Relaxed crystal structures

WO3 (P1), relaxed in r2SCAN:
{"group": "P1", "cell": {"a": 6.429, "b": 6.889, "c": 7.312, "alpha": 117.54, "beta": 99.74, "gamma": 104.67}, "sites": [["W", "1a", 0, 0, 0], ["W", "1a", 0.0159, 0.4792, 0.5261], ["W", "1a", 0.4343, 0.5913, 0.3004], ["W", "1a", 0.804, 0.4231, 0.9445], ["O", "1a", 0.0275, 0.8049, 0.7389], ["O", "1a", 0.2209, 0.567, 0.1], ["O", "1a", 0.285, 0.2055, 0.1513], ["O", "1a", 0.3183, 0.6138, 0.5223], ["O", "1a", 0.5289, 0.3166, 0.7884], ["O", "1a", 0.6352, 0.8679, 0.4208], ["O", "1a", 0.6633, 0.4412, 0.2073], ["O", "1a", 0.8279, 0.1299, 0.9095], ["O", "1a", 0.8836, 0.7587, 0.0422], ["O", "1a", 0.9105, 0.578, 0.3036], ["O", "1a", 0.929, 0.4004, 0.7138], ["O", "1a", 0.9425, 0.193, 0.2978]]}

WO3 (R3), relaxed in r2SCAN:
{"group": "R3", "cell": {"a": 7.267, "c": 17.808}, "sites": [["W", "3a", 0, 0, 0.012], ["W", "9b", 0.798, 0.1363, 0.1739], ["O", "9b", 0.8735, 0.1178, 0.0661], ["O", "9b", 0.1281, 0.8824, 0.1874], ["O", "9b", 0.1149, 0.8722, 0.9374], ["O", "9b", 0.8828, 0.1295, 0.8157]]}

WO3 (Cc), relaxed in r2SCAN:
{"group": "Cc", "cell": {"a": 10.221, "b": 10.199, "c": 7.249, "beta": 134.35}, "sites": [["W", "4a", 0, 0.0242, 0], ["W", "4a", 0.2203, 0.2613, 0.512], ["O", "4a", 0.1706, 0.1241, 0.6178], ["O", "4a", 0.1759, 0.1329, 0.2543], ["O", "4a", 0.3071, 0.3811, 0.757], ["O", "4a", 0.3124, 0.3718, 0.3958], ["O", "4a", 0.4868, 0.1886, 0.761], ["O", "4a", 0.4973, 0.4403, 0.2542]]}

WO3 (P63cm), relaxed in PBE0:
{"group": "P6_3cm", "cell": {"a": 7.365, "c": 7.668}, "sites": [["W", "6c", 0.4705, 0, 0], ["O", "6c", 0.4964, 0, 0.2287], ["O", "12d", 0.2092, 0.4255, 0.4765]]}
